Relaxed point defects in Y6N5F (C2/m)

Each is one defect in a periodic cell, named by the atoms that it adds and removes. Nearby atoms may have rearranged, and its site needn't be the most stable one. Unless it was free, the lattice is the bulk crystal's, which may come from another functional.

One N vacancy (F5N24Y30), relaxed in r2SCAN:
59
Lattice="8.0203 0 -5.6463 -6.9968 5.1975 -5.652 13.9937 0 11.304" pbc="T T T"
F 3.051 5.178 -8.477
Y 4.066 3.371 -7.035
Y 0.935 5.139 -6.931
N 5.024 1.726 -5.644
N 2.005 3.476 -5.646
N 8.014 3.467 -5.643
N 5.017 5.189 -5.649
Y 2.962 1.823 -4.27
Y 9.048 1.829 -4.32
Y -0.05 3.363 -4.265
Y 5.928 3.428 -4.316
Y -2.889 5.192 -4.301
Y 9.125 5.194 -4.31
N 1.008 1.736 -2.821
N -1.995 3.457 -2.826
N 4.02 3.459 -2.827
N 10.007 3.459 -2.817
Y -0.94 1.829 -1.373
Y 11.065 1.823 -1.374
Y 2.053 3.395 -1.385
Y 4.979 1.829 -1.324
Y 8.099 3.428 -1.328
Y 4.902 5.194 -1.334
N -0.002 0.001 -0.002
N 6.009 0.001 0.004
N 3.003 1.735 0.001
N 9.003 1.726 0
N 6.013 3.467 -0.001
N 12.022 3.476 0.002
N 9.01 5.189 0.005
Y 10.115 0.003 1.349
Y 13.092 5.139 1.286
Y 6.947 1.829 1.375
Y 12.964 1.811 1.386
Y 3.954 3.395 1.388
Y 9.961 3.371 1.391
Y 15.961 3.376 1.384
F 8 0.006 2.822
F 14.01 0.026 2.83
N 4.999 1.736 2.823
N 11.008 1.738 2.83
N 17.013 1.738 2.83
N 8.002 3.457 2.828
N 14.01 3.477 2.83
F 10.977 5.178 2.833
Y 5.895 0.004 4.308
Y 17.906 0.003 4.311
Y 9.059 1.822 4.279
Y 15.057 1.811 4.274
Y 6.057 3.363 4.267
Y 12.06 3.376 4.276
Y 8.896 5.192 4.303
N 6.994 1.727 5.65
N 10 0.004 5.653
N 13.006 1.727 5.657
N 10 3.471 5.653
Y 14.105 0.004 6.998
Y 10.942 1.822 7.027
F 12 0.006 8.485
